Relaxed structures from a DFT study of the coincidence interface of Al(111) with Al-terminated α-Al2O3(0001)

They can include metastable forms and reference structures, such as a clean host or a free molecule. Learned potentials proposed many of the starting structures, and made any amorphous part.

A slab (Al82O48), relaxed in r2SCAN with the first 130 atoms held:
130
Lattice="8.4746 4.8928 0 -8.4746 4.8928 0 0 0 29.7952" pbc="T T F"
Al -1.43 0.904 6.333
Al -2.84 3.35 6.341
Al 1.387 0.906 6.335
Al -0.029 3.349 6.349
Al -5.678 3.369 6.347
Al 2.8 3.361 6.331
Al 5.638 3.356 6.347
Al -4.266 5.81 6.347
Al -1.428 5.811 6.345
Al 1.392 5.799 6.347
Al -0.019 8.244 6.331
Al 4.214 5.794 6.357
Al -1.427 2.539 8.649
Al -2.861 4.984 8.65
Al -0.024 0.104 8.692
Al -4.251 2.53 8.679
Al 1.391 2.542 8.688
Al 4.196 2.53 8.669
Al -5.689 4.985 8.662
Al -0.013 4.994 8.686
Al 2.811 4.975 8.675
Al 5.643 4.975 8.694
Al -1.438 7.433 8.66
Al 1.394 7.428 8.671
Al -4.275 4.173 10.935
Al -1.421 4.161 10.917
Al -2.85 6.619 10.928
Al -2.834 1.716 10.96
Al -0.023 1.715 11.008
Al 2.81 1.717 10.975
Al -7.09 4.15 10.975
Al 1.39 4.158 10.998
Al 4.233 4.164 10.957
Al 7.068 4.154 11.025
Al -0.01 6.642 10.974
Al 2.8 6.616 10.992
Al 1.379 0.843 13.249
Al -2.854 3.372 13.194
Al 2.868 3.353 13.243
Al -1.451 5.837 13.162
Al 4.253 5.788 13.231
Al -1.401 0.896 13.297
Al -5.663 3.337 13.291
Al 5.673 3.318 13.266
Al -0.079 3.428 13.317
Al -4.263 5.792 13.273
Al 1.37 5.834 13.277
Al 1.437 2.565 15.327
Al 5.664 4.91 15.609
Al 1.469 7.298 15.627
Al 0.021 0.16 15.658
Al -4.172 2.619 15.704
Al -0.099 4.851 15.757
Al -4.192 7.282 15.764
O -2.78 1.669 16.349
O -7.066 4.091 16.306
O 0 6.559 16.348
O 4.251 4.105 16.394
O 7.116 4.127 16.37
O 2.896 6.554 16.411
O 2.691 1.735 16.541
O 0.119 1.77 16.568
O 1.43 4.009 16.592
O -1.471 4.127 16.608
O -4.224 4.163 16.6
O -2.81 6.565 16.634
Al -1.472 2.459 17.316
Al -5.728 4.866 17.293
Al 2.935 4.977 17.321
Al -1.333 7.429 17.296
Al -2.825 4.97 17.577
Al 1.431 2.516 17.912
O -2.683 3.228 18.658
O -0.096 3.197 18.73
O 2.845 3.438 18.723
O -6.95 5.68 18.668
O -4.385 5.653 18.664
O -1.397 5.904 18.686
O -1.429 0.992 18.754
O -5.698 3.433 18.762
O 1.507 5.661 18.777
O 4.084 5.716 18.771
O -2.731 8.143 18.799
O -0.145 8.163 18.756
Al -4.194 2.585 19.412
Al 0.02 0.103 19.466
Al -0.061 4.884 19.459
Al 5.613 4.94 19.47
Al -4.248 7.291 19.455
Al 1.369 7.365 19.463
Al -5.605 4.964 19.947
Al -1.381 2.523 19.959
Al 2.744 4.886 20.033
Al -1.494 7.323 19.992
O 5.514 6.535 20.742
O 1.271 8.988 20.749
O 2.93 1.717 20.843
O -4.255 3.962 20.848
O 4.323 4.101 20.787
O -1.305 4.172 20.841
O 6.996 4.241 20.814
O 0.083 6.539 20.761
O 2.732 6.679 20.823
O -0.023 1.522 20.874
O 1.265 4.143 20.877
O -2.98 6.589 20.853
Al -2.815 4.924 21.849
Al 1.42 2.479 21.871
Al 8.4 4.914 22.115
Al -4.228 7.323 22.146
Al 4.159 7.357 22.094
Al 0.014 4.868 22.155
Al 5.578 4.863 22.159
Al 1.347 7.307 22.156
O 1.345 0.868 22.914
O 2.803 3.233 22.893
O -2.893 3.313 22.891
O -1.436 5.68 22.881
O 4.206 5.748 22.942
O -0.027 8.188 22.943
O 0.071 3.254 22.994
O 5.586 3.29 23.025
O -4.159 5.701 22.976
O 1.343 5.74 23.033
O 6.985 5.661 23.027
O 2.754 8.113 23.015
Al -1.431 2.475 23.137
Al -5.662 4.925 23.13
Al 2.79 4.862 23.592
Al -1.446 7.304 23.573

A slab (Al82O48), relaxed in r2SCAN with the first 130 atoms held:
130
Lattice="8.4746 4.8928 0 -8.4746 4.8928 0 0 0 29.7952" pbc="T T F"
Al -1.463 0.974 6.314
Al -2.873 3.409 6.33
Al 1.354 0.976 6.318
Al -5.708 3.43 6.328
Al -0.062 3.408 6.32
Al 2.763 3.424 6.347
Al -4.305 5.871 6.333
Al -1.462 5.863 6.344
Al 1.361 5.859 6.327
Al 4.18 5.86 6.34
Al -0.05 8.315 6.343
Al 5.606 3.42 6.366
Al -1.459 2.601 8.633
Al -5.705 5.045 8.641
Al -2.88 5.064 8.642
Al -0.039 0.163 8.683
Al -4.288 2.603 8.682
Al 1.345 2.592 8.7
Al 4.158 2.594 8.677
Al 2.753 5.041 8.67
Al 5.591 5.05 8.667
Al -0.052 5.056 8.652
Al -1.46 7.508 8.666
Al 1.37 7.493 8.664
Al -4.307 4.234 10.941
Al -1.453 4.217 10.901
Al -2.882 6.68 10.927
Al -0.04 6.675 10.928
Al -2.845 1.771 10.963
Al -0.077 1.786 11.02
Al 2.769 1.772 10.989
Al -7.114 4.227 10.978
Al 1.348 4.225 10.984
Al 4.197 4.23 10.967
Al 7.012 4.251 10.972
Al 2.771 6.681 10.985
Al -2.853 3.421 13.167
Al 2.793 3.405 13.23
Al -1.482 5.881 13.16
Al 4.258 5.85 13.225
Al -0.067 8.282 13.232
Al 1.277 0.893 13.27
Al -5.646 3.398 13.312
Al 5.623 3.412 13.27
Al -0.113 3.47 13.31
Al 1.358 5.849 13.269
Al -4.287 5.873 13.288
Al 1.407 2.548 15.329
Al 5.594 4.896 15.612
Al 1.446 7.329 15.628
Al 0.106 0.093 15.662
Al -4.201 2.642 15.68
Al -0.102 4.866 15.766
Al -4.217 7.275 15.787
O -2.774 1.677 16.268
O 7.099 4.175 16.332
O -7.031 4.076 16.406
O 4.216 4.095 16.418
O -0.006 6.565 16.379
O 2.882 6.553 16.398
O 0.103 1.747 16.55
O 2.679 1.733 16.554
O 1.411 4.003 16.596
O -1.47 4.125 16.608
O -4.21 4.17 16.607
O -2.812 6.576 16.635
Al -1.483 2.444 17.291
Al -5.699 4.872 17.333
Al 2.9 4.989 17.329
Al -1.344 7.459 17.288
Al -2.809 4.973 17.578
Al 1.425 2.514 17.917
O -2.687 3.218 18.647
O -1.438 0.991 18.744
O -0.099 3.195 18.728
O 2.833 3.439 18.733
O -6.954 5.69 18.688
O -4.392 5.657 18.67
O -1.408 5.9 18.691
O -5.695 3.438 18.778
O 1.505 5.663 18.772
O 4.078 5.72 18.768
O -2.736 8.147 18.793
O -0.157 8.171 18.751
Al -4.195 2.585 19.417
Al 0.012 0.109 19.466
Al -0.067 4.883 19.457
Al 5.606 4.943 19.471
Al -4.255 7.297 19.461
Al 1.363 7.37 19.457
Al -1.386 2.525 19.948
Al 2.74 4.889 20.036
Al -5.613 4.966 19.964
Al -1.501 7.322 19.988
O 5.509 6.537 20.738
O 4.319 4.103 20.785
O -1.312 4.171 20.839
O 6.988 4.243 20.811
O 0.078 6.542 20.754
O 2.727 6.68 20.825
O 1.263 8.987 20.752
O -0.033 1.523 20.874
O 2.926 1.72 20.851
O -4.256 3.966 20.853
O 1.258 4.147 20.876
O -2.987 6.594 20.853
Al -2.821 4.925 21.848
Al 1.415 2.482 21.872
Al 8.393 4.915 22.115
Al 4.154 7.36 22.098
Al 0.009 4.87 22.153
Al 5.572 4.863 22.16
Al -4.233 7.324 22.151
Al 1.342 7.311 22.152
O 1.339 0.869 22.914
O 2.797 3.237 22.895
O -2.898 3.314 22.893
O -1.442 5.682 22.876
O 4.201 5.749 22.941
O -0.034 8.189 22.941
O 0.067 3.257 22.992
O 5.581 3.29 23.026
O -4.164 5.702 22.981
O 1.337 5.744 23.031
O 6.979 5.662 23.025
O 2.748 8.117 23.015
Al -1.436 2.476 23.129
Al -5.668 4.928 23.139
Al 2.784 4.867 23.595
Al -1.45 7.304 23.574

A slab (Al82O48), relaxed in r2SCAN with the first 130 atoms held:
130
Lattice="8.4746 4.8928 0 -8.4746 4.8928 0 0 0 29.7952" pbc="T T F"
Al -1.252 0.904 6.34
Al -2.671 3.349 6.348
Al 0.148 3.341 6.348
Al -5.502 3.362 6.338
Al 2.975 3.351 6.34
Al -6.906 5.795 6.318
Al -4.101 5.798 6.335
Al -1.257 5.799 6.345
Al 4.387 5.786 6.339
Al 0.16 8.243 6.342
Al 1.569 5.79 6.351
Al -2.664 8.237 6.353
Al -2.671 4.977 8.647
Al -4.074 2.528 8.674
Al -1.249 2.519 8.657
Al 1.568 2.534 8.685
Al 4.372 2.531 8.688
Al -8.323 4.974 8.697
Al -5.499 4.979 8.651
Al 0.157 4.988 8.671
Al 2.973 4.99 8.676
Al 5.798 4.976 8.678
Al -1.268 7.428 8.661
Al 1.566 7.437 8.697
Al -2.662 1.715 10.945
Al -4.107 4.165 10.935
Al -1.264 4.161 10.904
Al -2.688 6.626 10.931
Al 0.165 1.719 10.999
Al 1.559 4.149 11.002
Al -6.907 4.192 11.017
Al 4.399 4.166 10.977
Al 7.214 4.178 11.012
Al -5.52 6.593 11.007
Al 0.156 6.606 10.961
Al 2.968 6.618 10.987
Al -2.667 3.349 13.179
Al -1.312 5.809 13.173
Al 4.413 5.805 13.232
Al 0.16 8.234 13.248
Al -1.175 0.915 13.323
Al 2.997 3.306 13.257
Al -5.471 3.366 13.292
Al 0.075 3.411 13.283
Al -4.109 5.776 13.252
Al 1.552 5.782 13.283
Al -2.684 8.218 13.303
Al 1.489 2.603 15.329
Al 5.675 4.905 15.632
Al 1.458 7.342 15.611
Al 0.012 0.067 15.677
Al -4.161 2.624 15.693
Al -0.067 4.878 15.767
Al -4.152 7.295 15.764
O -2.76 1.675 16.34
O -7.015 4.123 16.332
O 4.257 4.113 16.407
O 7.1 4.13 16.446
O 0.028 6.564 16.391
O 2.895 6.571 16.396
O 0.167 1.746 16.521
O 2.722 1.731 16.51
O 1.453 4.013 16.591
O -1.432 4.121 16.599
O -4.186 4.161 16.603
O -2.787 6.556 16.639
Al -1.432 2.448 17.295
Al -5.68 4.874 17.304
Al 2.943 5.002 17.32
Al -1.322 7.417 17.328
Al -2.79 4.956 17.574
Al 1.463 2.507 17.909
O -2.649 3.224 18.65
O -1.396 0.986 18.747
O -0.066 3.185 18.715
O 2.869 3.427 18.724
O -4.363 5.65 18.663
O -6.92 5.682 18.669
O -1.373 5.894 18.693
O -5.667 3.428 18.767
O 1.537 5.654 18.775
O 4.109 5.714 18.765
O -2.702 8.13 18.806
O -0.117 8.156 18.77
Al -4.159 2.582 19.406
Al 0.052 0.098 19.465
Al -0.032 4.873 19.458
Al 5.641 4.934 19.465
Al -4.224 7.286 19.461
Al 1.401 7.359 19.466
Al -1.352 2.514 19.949
Al 2.773 4.877 20.032
Al -5.577 4.955 19.952
Al -1.466 7.315 20.006
O 5.541 6.529 20.731
O 2.959 1.708 20.846
O -4.225 3.954 20.846
O 4.35 4.094 20.781
O -1.275 4.161 20.835
O 7.02 4.233 20.818
O 0.112 6.527 20.764
O 2.756 6.67 20.825
O 1.301 8.985 20.75
O 0.005 1.515 20.871
O 1.292 4.134 20.872
O -2.954 6.578 20.857
Al -2.787 4.913 21.848
Al 1.448 2.47 21.87
Al 8.428 4.904 22.115
Al 4.187 7.347 22.089
Al 5.608 4.849 22.158
Al 0.043 4.859 22.152
Al -4.2 7.309 22.152
Al 1.377 7.295 22.16
O 1.372 0.859 22.915
O 2.831 3.224 22.893
O -2.863 3.301 22.886
O -1.408 5.669 22.879
O 4.236 5.737 22.936
O 0.001 8.177 22.941
O 0.1 3.245 22.99
O 5.614 3.277 23.026
O -4.132 5.688 22.98
O 1.372 5.728 23.035
O 7.013 5.652 23.024
O 2.783 8.103 23.014
Al -1.402 2.464 23.13
Al -5.637 4.915 23.135
Al 2.822 4.852 23.594
Al -1.417 7.292 23.579

A slab (Al83O48), relaxed in r2SCAN with the first 131 atoms held:
131
Lattice="8.4746 4.8928 0 -8.4746 4.8928 0 0 0 29.7952" pbc="T T F"
Al -1.388 0.922 6.213
Al -2.799 3.365 6.231
Al 1.426 0.925 6.208
Al -5.637 3.384 6.22
Al 0.01 3.363 6.221
Al 2.836 3.374 6.225
Al 5.675 3.367 6.23
Al -4.235 5.82 6.224
Al -1.396 5.822 6.231
Al 1.436 5.809 6.225
Al 4.249 5.806 6.227
Al 0.022 8.265 6.219
Al -1.389 2.542 8.545
Al -5.644 5.004 8.545
Al 0.019 0.114 8.588
Al 1.425 2.547 8.586
Al -4.221 2.551 8.574
Al 4.24 2.553 8.568
Al -2.811 5.004 8.55
Al 0.024 5 8.565
Al 2.838 4.998 8.57
Al 5.672 4.996 8.568
Al -1.393 7.455 8.555
Al 1.428 7.454 8.566
Al -4.243 4.188 10.846
Al -1.385 4.171 10.817
Al -2.818 6.64 10.835
Al 0.027 6.638 10.845
Al -2.795 1.729 10.853
Al 0.014 1.742 10.894
Al 2.837 1.732 10.882
Al -7.039 4.181 10.858
Al 1.422 4.18 10.89
Al 4.256 4.179 10.858
Al 7.071 4.187 10.876
Al 2.84 6.633 10.877
Al -2.808 3.381 13.101
Al -1.42 5.832 13.079
Al 4.268 5.806 13.13
Al 0.005 8.241 13.144
Al -1.386 0.94 13.206
Al 1.422 0.87 13.171
Al 5.675 3.343 13.196
Al -5.599 3.367 13.215
Al -0.048 3.443 13.227
Al 2.875 3.37 13.16
Al -4.223 5.816 13.181
Al 1.428 5.814 13.174
Al 1.423 2.548 15.254
Al 5.665 4.932 15.542
Al 1.424 7.364 15.54
Al 0.037 0.122 15.565
Al -4.202 2.65 15.622
Al -0.095 4.869 15.688
Al -4.197 7.314 15.699
O -2.802 1.698 16.26
O -7.053 4.119 16.298
O 4.24 4.137 16.318
O 7.101 4.158 16.329
O -0.005 6.567 16.296
O 2.862 6.58 16.31
O 0.113 1.77 16.483
O 2.694 1.758 16.471
O 1.423 4.02 16.512
O -1.471 4.14 16.531
O -4.222 4.187 16.53
O -2.817 6.586 16.561
Al -1.477 2.467 17.226
Al -5.716 4.895 17.24
Al 2.915 5.011 17.233
Al -1.34 7.448 17.228
Al -2.821 4.986 17.501
Al 1.427 2.535 17.837
O -2.684 3.247 18.582
O -6.951 5.709 18.61
O -4.391 5.674 18.596
O -1.405 5.923 18.615
O -1.434 1.014 18.678
O -0.097 3.217 18.655
O -5.697 3.456 18.7
O 2.839 3.458 18.651
O 1.503 5.682 18.7
O 4.077 5.74 18.692
O -2.737 8.162 18.729
O -0.151 8.182 18.693
Al -4.194 2.607 19.339
Al 0.016 0.126 19.39
Al -0.066 4.904 19.382
Al 5.606 4.961 19.39
Al -4.254 7.313 19.383
Al 1.367 7.385 19.386
Al -1.384 2.545 19.878
Al -5.61 4.985 19.883
Al -1.498 7.344 19.921
Al 2.741 4.906 19.952
O 4.318 4.125 20.713
O 6.99 4.263 20.743
O 0.079 6.556 20.691
O 5.509 6.557 20.668
O 1.268 9.009 20.685
O -0.029 1.545 20.802
O 2.928 1.739 20.777
O -4.257 3.986 20.78
O -1.308 4.193 20.767
O 1.265 4.165 20.805
O -2.983 6.611 20.783
O 2.727 6.699 20.751
Al 1.416 2.501 21.797
Al -2.818 4.947 21.778
Al -0.077 0.044 22.043
Al 4.158 7.382 22.021
Al 4.246 2.451 22.074
Al 0.011 4.895 22.076
Al 5.579 4.885 22.08
Al 1.344 7.335 22.078
O 1.342 0.891 22.843
O -2.894 3.335 22.82
O 2.8 3.254 22.826
O -1.439 5.702 22.808
O 0.071 3.281 22.92
O -4.161 5.724 22.908
O 4.207 5.771 22.87
O 2.752 8.136 22.943
O -0.031 8.211 22.871
O 5.582 3.314 22.953
O 6.983 5.685 22.954
O 1.339 5.767 22.962
Al -1.431 2.498 23.054
Al -5.665 4.948 23.057
Al 2.788 4.888 23.492
Al -1.449 7.327 23.501

A slab (Al84O48), relaxed in r2SCAN with the first 132 atoms held:
132
Lattice="8.4746 4.8928 0 -8.4746 4.8928 0 0 0 29.7952" pbc="T T F"
Al -1.347 0.827 6.276
Al -2.749 3.272 6.27
Al -5.574 3.274 6.258
Al 0.064 3.267 6.27
Al 2.89 3.274 6.276
Al -6.984 5.705 6.268
Al -4.168 5.707 6.27
Al -1.336 5.72 6.258
Al 1.488 5.719 6.27
Al 4.301 5.714 6.27
Al -2.747 8.151 6.268
Al 0.069 8.153 6.27
Al -4.172 2.457 8.616
Al -1.342 2.456 8.611
Al 1.481 2.453 8.611
Al -8.399 4.896 8.628
Al -5.58 4.893 8.599
Al -2.752 4.897 8.626
Al 0.065 4.903 8.616
Al 2.895 4.903 8.611
Al 5.718 4.899 8.611
Al -4.162 7.342 8.628
Al -1.343 7.34 8.599
Al 1.485 7.344 8.626
Al -2.756 1.631 10.898
Al 0.067 1.643 10.923
Al -6.98 4.088 10.935
Al -4.171 4.085 10.916
Al -1.34 4.083 10.931
Al 1.481 4.077 10.898
Al 4.305 4.09 10.923
Al -5.585 6.517 10.902
Al -2.743 6.534 10.935
Al 0.067 6.531 10.916
Al 2.898 6.53 10.931
Al -1.348 8.964 10.902
Al -1.356 0.821 13.182
Al -2.75 3.217 13.197
Al 0.052 3.256 13.247
Al 2.882 3.267 13.182
Al -6.997 5.709 13.247
Al -4.191 5.748 13.205
Al 1.487 5.663 13.197
Al 4.289 5.703 13.247
Al -2.76 8.155 13.247
Al 0.046 8.194 13.205
Al -5.517 3.289 13.255
Al -1.28 5.735 13.255
Al -2.751 4.879 15.282
Al 1.486 7.325 15.282
Al 1.405 2.445 15.581
Al 5.643 4.892 15.581
Al -4.173 7.279 15.596
Al 0.064 9.725 15.596
Al -4.226 2.488 15.668
Al 0.012 4.934 15.668
O -5.638 6.509 16.348
O -1.401 8.955 16.348
O -2.806 1.622 16.399
O 0.016 1.59 16.387
O 4.254 4.037 16.387
O 1.431 4.069 16.399
O -4.077 4.159 16.539
O -2.765 6.392 16.538
O 0.16 6.606 16.539
O 1.472 8.838 16.538
O -1.481 4.127 16.571
O 2.757 6.574 16.571
Al -1.374 2.334 17.295
Al 2.863 4.78 17.295
Al -5.626 4.972 17.281
Al -1.389 7.419 17.281
Al -2.77 4.861 17.874
Al 1.467 7.307 17.874
O -1.339 0.96 18.745
O -2.681 3.186 18.711
O -5.631 3.412 18.679
O 2.899 3.406 18.745
O -6.896 5.648 18.731
O -4.317 5.623 18.658
O 1.556 5.633 18.711
O -1.394 5.858 18.679
O -2.658 8.094 18.731
O -0.08 8.07 18.658
O -0.093 3.213 18.759
O 4.144 5.66 18.759
Al 1.455 2.474 19.433
Al 5.693 4.92 19.433
Al -4.161 7.277 19.439
Al 0.077 9.723 19.439
Al -4.242 2.495 19.485
Al -0.005 4.942 19.485
Al -1.385 2.532 20.011
Al -5.614 4.841 19.955
Al 2.852 4.978 20.011
Al -1.377 7.287 19.955
O 2.901 1.754 20.713
O 1.372 4.007 20.737
O 7.138 4.2 20.713
O 5.61 6.453 20.737
O 0.174 1.628 20.781
O -4.223 3.954 20.833
O 4.411 4.074 20.781
O -7.159 4.162 20.845
O -1.285 4.195 20.849
O 0.014 6.4 20.833
O -2.921 6.609 20.845
O 2.953 6.641 20.849
Al -2.812 4.876 21.862
Al 1.425 7.322 21.862
Al 0.044 0.069 22.099
Al 1.405 2.543 22.147
Al 4.281 2.515 22.099
Al 5.642 4.989 22.147
Al -0.04 4.908 22.168
Al 4.198 7.354 22.168
O -1.378 0.842 22.906
O -2.842 3.304 22.869
O 2.86 3.288 22.906
O -4.172 5.754 22.891
O 1.395 5.75 22.869
O 0.065 8.2 22.891
O 1.402 0.918 22.999
O 0.038 3.311 23.004
O 5.639 3.364 22.999
O -1.473 5.668 22.981
O 4.275 5.757 23.004
O 2.764 8.115 22.981
Al -5.628 4.911 23.151
Al -1.391 7.357 23.151
Al -1.439 2.498 23.64
Al 2.799 4.945 23.64

A slab (Al84O48), relaxed in r2SCAN with the first 132 atoms held:
132
Lattice="8.4746 4.8928 0 -8.4746 4.8928 0 0 0 29.7952" pbc="T T F"
Al 6.991 4.079 6.253
Al 5.587 6.524 6.254
Al -1.485 4.088 6.248
Al -2.896 6.524 6.245
Al 2.752 6.534 6.248
Al 1.341 8.971 6.245
Al -0.065 1.638 6.253
Al 2.754 1.632 6.253
Al -4.304 4.086 6.251
Al 1.349 4.078 6.254
Al 4.173 4.084 6.253
Al -0.067 6.533 6.251
Al 1.348 0.816 8.595
Al -2.895 3.268 8.594
Al -0.066 3.266 8.588
Al 2.761 3.267 8.596
Al 5.585 3.262 8.595
Al -4.307 5.716 8.601
Al -1.484 5.712 8.593
Al 1.343 5.714 8.594
Al 4.171 5.712 8.588
Al 6.998 5.714 8.596
Al -0.07 8.162 8.601
Al 2.753 8.158 8.593
Al 1.34 2.449 10.842
Al 5.577 4.896 10.842
Al -1.472 2.451 10.913
Al 4.175 2.454 10.919
Al -5.726 4.896 10.924
Al -2.89 4.899 10.851
Al -0.075 4.894 10.905
Al 2.766 4.897 10.913
Al 8.413 4.9 10.919
Al -1.489 7.342 10.924
Al 1.347 7.345 10.851
Al 4.163 7.34 10.905
Al -0.065 1.642 13.239
Al 2.75 1.676 13.186
Al -4.289 4.041 13.191
Al -1.464 4.078 13.232
Al 1.358 4.089 13.177
Al 4.172 4.088 13.239
Al 6.987 4.122 13.186
Al -2.955 6.513 13.241
Al -0.051 6.487 13.191
Al 2.773 6.525 13.232
Al 5.596 6.536 13.177
Al 1.282 8.959 13.241
Al -5.719 4.911 15.274
Al -1.481 7.358 15.274
Al -4.291 2.511 15.589
Al -1.4 2.453 15.578
Al 2.837 4.899 15.578
Al -0.054 4.958 15.589
Al -4.247 7.307 15.663
Al -0.009 9.753 15.663
O -2.83 3.284 16.346
O 1.407 5.731 16.346
O -1.426 0.831 16.4
O -0.011 3.309 16.384
O 2.811 3.277 16.4
O 4.226 5.755 16.384
O -5.703 3.4 16.529
O -4.393 5.633 16.531
O -1.466 5.847 16.529
O -0.155 8.079 16.531
O -6.989 5.664 16.564
O -2.752 8.111 16.564
Al 1.378 2.565 17.292
Al -2.842 4.821 17.275
Al 5.616 5.011 17.292
Al 1.395 7.268 17.275
Al -5.699 4.932 17.867
Al -1.462 7.378 17.867
O 2.686 1.712 18.706
O 1.344 3.939 18.742
O -1.573 4.145 18.726
O -4.153 4.169 18.653
O 6.923 4.159 18.706
O -2.838 6.38 18.673
O 5.581 6.386 18.742
O 0.085 6.616 18.653
O 2.664 6.591 18.726
O 1.4 8.826 18.673
O 0.099 1.686 18.754
O 4.336 4.132 18.754
Al -1.45 2.425 19.427
Al -4.309 2.516 19.433
Al 2.788 4.872 19.427
Al -0.071 4.963 19.433
Al -4.227 7.296 19.479
Al 0.01 9.743 19.479
Al -2.855 4.951 19.95
Al 1.383 7.397 19.95
Al 1.391 2.368 20.007
Al 5.628 4.814 20.007
O -1.367 0.892 20.732
O -2.896 3.146 20.709
O 2.871 3.339 20.732
O 1.341 5.592 20.709
O -0.169 3.27 20.777
O -7.184 5.597 20.844
O -1.311 5.63 20.84
O 4.068 5.717 20.777
O -4.246 5.839 20.828
O -2.947 8.044 20.844
O 2.926 8.077 20.84
O -0.008 8.285 20.828
Al -5.657 4.916 21.857
Al -1.42 7.362 21.857
Al -1.399 2.357 22.141
Al -0.039 4.831 22.094
Al 2.838 4.804 22.141
Al 4.199 7.277 22.094
Al -8.43 4.884 22.162
Al -4.193 7.331 22.162
O -4.297 4.038 22.887
O 1.383 4.058 22.902
O -5.627 6.488 22.864
O -0.06 6.485 22.887
O 5.62 6.504 22.902
O -1.39 8.934 22.864
O -0.033 1.588 22.999
O -1.396 3.982 22.994
O 4.204 4.035 22.999
O -6.997 4.124 22.976
O 2.841 6.428 22.994
O -2.759 6.571 22.976
Al -2.841 4.882 23.145
Al 1.396 7.328 23.145
Al 1.444 2.401 23.632
Al 5.681 4.847 23.632

A slab (Al80O48), relaxed in r2SCAN with the first 128 atoms held:
128
Lattice="8.4746 4.8928 0 -8.4746 4.8928 0 0 0 29.7952" pbc="T T F"
Al -1.406 0.819 6.737
Al -2.824 3.256 6.737
Al 1.419 0.82 6.748
Al -0.005 3.266 6.737
Al 2.825 3.262 6.72
Al 5.651 3.263 6.72
Al -4.236 5.708 6.72
Al -1.418 5.712 6.748
Al 1.407 5.711 6.74
Al 4.238 5.703 6.748
Al 2.827 8.149 6.74
Al 0.005 8.159 6.74
Al -1.412 2.447 9.024
Al 1.409 2.446 9.04
Al 4.238 2.447 9.01
Al -5.652 4.891 9.039
Al -2.821 4.89 9.04
Al 2.824 4.897 9.039
Al 5.652 4.898 9.04
Al -1.408 7.339 9.039
Al 1.413 7.34 9.026
Al -4.235 2.462 9.064
Al 0.013 4.885 9.064
Al 8.462 4.887 9.064
Al 0.01 1.635 11.287
Al 2.859 1.651 11.297
Al 4.238 4.039 11.297
Al -7.054 4.087 11.283
Al -4.236 4.114 11.323
Al -1.419 4.085 11.287
Al 1.444 4.059 11.323
Al 7.031 4.061 11.323
Al -2.858 6.544 11.297
Al -0.01 6.526 11.283
Al 2.829 6.514 11.283
Al 5.648 6.515 11.287
Al 1.498 0.87 13.577
Al -5.643 3.283 13.561
Al -2.833 3.282 13.569
Al 0.022 3.26 13.569
Al 4.242 5.608 13.577
Al 1.428 5.694 13.561
Al 7.05 5.692 13.569
Al -1.501 5.756 13.577
Al -0.02 8.15 13.561
Al 2.784 3.319 14.421
Al -4.264 5.645 14.421
Al -2.755 8.163 14.421
Al -8.458 4.899 15.905
Al -0.012 4.905 15.905
Al 4.235 7.323 15.905
O 2.773 3.287 16.356
O 5.698 3.295 16.356
O -4.232 5.651 16.356
O -1.398 0.883 16.539
O -2.773 3.218 16.539
O -0.064 3.241 16.539
O -5.657 3.305 16.533
O -6.999 5.681 16.547
O 1.454 5.695 16.533
O 4.182 5.669 16.547
O -1.419 5.777 16.547
O -0.032 8.127 16.533
Al 4.238 2.447 17.101
Al 1.355 2.438 17.289
Al -2.787 4.848 17.289
Al 5.672 4.948 17.289
Al 1.413 7.34 17.296
Al -1.412 2.447 17.575
Al -5.679 4.825 17.591
Al 2.781 4.954 17.591
Al -1.337 7.349 17.591
O 2.9 1.727 18.434
O 4.283 3.966 18.434
O -2.944 6.542 18.434
O 0.151 1.71 18.638
O 1.435 3.935 18.614
O 6.928 4.131 18.614
O -4.123 4.169 18.614
O -1.554 4.169 18.638
O 5.643 6.355 18.638
O 0.101 6.605 18.635
O 2.706 6.571 18.635
O 1.432 8.844 18.635
Al -8.451 4.894 19.414
Al -0.012 4.913 19.414
Al 4.227 7.319 19.414
Al 4.238 2.447 19.619
Al 1.356 2.498 19.909
Al -2.84 4.819 19.909
Al 5.723 4.917 19.909
Al 1.413 7.34 19.878
O -1.287 0.754 20.782
O 1.348 0.807 20.763
O -2.94 3.185 20.782
O 2.911 3.171 20.784
O 5.528 3.235 20.784
O -0.008 3.402 20.782
O -1.371 5.657 20.763
O 1.295 5.668 20.787
O -4.2 5.829 20.784
O 4.262 5.77 20.763
O 2.92 8.074 20.787
O 0.024 8.278 20.787
Al -1.412 2.447 21.787
Al -5.652 4.892 21.777
Al 2.826 4.897 21.777
Al -1.409 7.338 21.777
Al 0.001 0 22.049
Al -4.237 2.447 22.049
Al 0.001 4.894 22.049
Al 4.238 2.447 22.153
O -0.086 1.626 22.88
O -2.786 1.709 22.88
O -1.364 4.006 22.88
O -4.316 4.081 22.871
O 1.455 4.145 22.871
O 4.144 4.078 22.911
O -7.019 4.159 22.869
O -5.602 6.443 22.911
O 2.875 6.447 22.869
O -0.091 6.52 22.869
O -2.777 6.605 22.911
Al 1.413 7.34 22.873
O -1.375 8.901 22.871
Al 1.411 2.44 22.955
Al -2.817 4.896 22.955
Al 5.645 4.899 22.955
